Relaxed structures: P-3c1 Mg4Nb2O9(0001) on Fm-3m Na2Te(111)

1 cell of Mg4Nb2O9(0001) on 1 of Na2Te(111), with [2-1-10] along [10-1]; the film is strained by −0.6% and −0.6% in the plane and +0.5% along its normal. The learned potential PET-MAD placed the film on the substrate, for up to three pairs of terminations. DFT then relaxed up to 6 Å on each side of the interface, with the rest of the substrate held and the rest of the film rigid, and the same atoms of each slab alone.

The interface (12 Mg, 10 Na, 6 Nb, 27 O and 5 Te atoms), relaxed in r2SCAN+rVV10:
60
Lattice="5.1078 0 0 -2.5539 4.4234 0 0 0 53.76" pbc="T T F"
Na 2.556 1.477 6.963
Te 0.004 2.951 7.833
Na 0.007 0.006 8.933
Na -0.004 2.945 10.995
Te 0 0 12.044
Na 2.554 1.474 13.086
Na 0 0 15.172
Te 2.554 1.474 16.214
Na 0 2.949 17.257
Na 2.554 1.474 19.342
Te 0 2.949 20.385
Na -2.553 4.423 21.362
Na 0.005 2.941 23.526
Te -2.548 4.415 24.441
Na 2.561 1.465 25.988
Mg -2.547 4.414 27.186
O 1.837 0.037 27.779
O 4.16 1.553 27.778
O 1.686 2.806 27.778
Nb 0.007 2.939 28.61
Mg 2.561 1.465 29.2
O 0.757 1.645 30.105
O -1.488 2.939 30.105
O 0.754 4.236 30.105
Mg -2.546 4.415 30.951
Nb 0.008 2.94 31.614
O -0.737 1.395 32.426
O 1.718 3.068 32.426
O -0.957 4.358 32.425
Mg 2.562 1.466 33.385
Mg -2.546 4.415 33.832
O 3.306 0.062 34.791
O 0.974 1.523 34.789
O 3.405 2.814 34.792
Nb 0.008 2.94 35.596
Mg 2.562 1.466 36.286
O -0.727 1.653 37.108
O 1.489 2.946 37.108
O -0.738 4.221 37.107
Mg -2.546 4.414 37.937
Nb 0.008 2.94 38.619
O 0.751 1.396 39.429
O -1.702 3.067 39.425
O 0.971 4.357 39.428
Mg 2.561 1.466 40.386
Mg -2.547 4.415 40.834
O 1.814 0.06 41.794
O 4.149 1.525 41.792
O 1.719 2.812 41.792
Nb 0.008 2.94 42.61
Mg 2.561 1.466 43.251
O 0.759 1.644 44.118
O -1.492 2.935 44.12
O 0.751 4.24 44.121
Mg -2.547 4.413 45.053
Nb 0.007 2.938 45.62
O -0.714 1.421 46.445
O 1.679 3.072 46.446
O -0.944 4.319 46.449
Mg 2.56 1.464 46.817

The strained slab of P-3c1 Mg4Nb2O9(0001) alone (12 Mg, 6 Nb and 27 O atoms), relaxed in r2SCAN+rVV10:
45
Lattice="5.1078 0 0 -2.5539 4.4234 0 0 0 33.6" pbc="T T F"
Mg -2.547 4.413 7.132
O 1.846 0.029 7.465
O 4.162 1.563 7.464
O 1.675 2.802 7.465
Nb 0.007 2.939 8.294
Mg 2.561 1.465 8.842
O 0.755 1.635 9.789
O -1.495 2.944 9.789
O 0.764 4.239 9.789
Mg -2.546 4.414 10.659
Nb 0.009 2.94 11.296
O -0.736 1.395 12.114
O 1.719 3.068 12.114
O -0.956 4.358 12.114
Mg 2.563 1.466 13.073
Mg -2.545 4.415 13.52
O 3.307 0.061 14.479
O 0.975 1.523 14.477
O 3.406 2.813 14.48
Nb 0.009 2.94 15.284
Mg 2.563 1.466 15.974
O -0.726 1.653 16.797
O 1.491 2.946 16.796
O -0.737 4.221 16.796
Mg -2.545 4.414 17.625
Nb 0.009 2.94 18.308
O 0.752 1.396 19.118
O -1.701 3.067 19.114
O 0.973 4.357 19.117
Mg 2.562 1.466 20.074
Mg -2.546 4.415 20.523
O 1.815 0.06 21.482
O 4.15 1.525 21.481
O 1.72 2.812 21.481
Nb 0.01 2.94 22.298
Mg 2.562 1.466 22.939
O 0.761 1.644 23.806
O -1.491 2.935 23.808
O 0.752 4.239 23.809
Mg -2.546 4.413 24.741
Nb 0.008 2.937 25.308
O -0.713 1.421 26.133
O 1.681 3.072 26.134
O -0.943 4.319 26.137
Mg 2.562 1.463 26.505
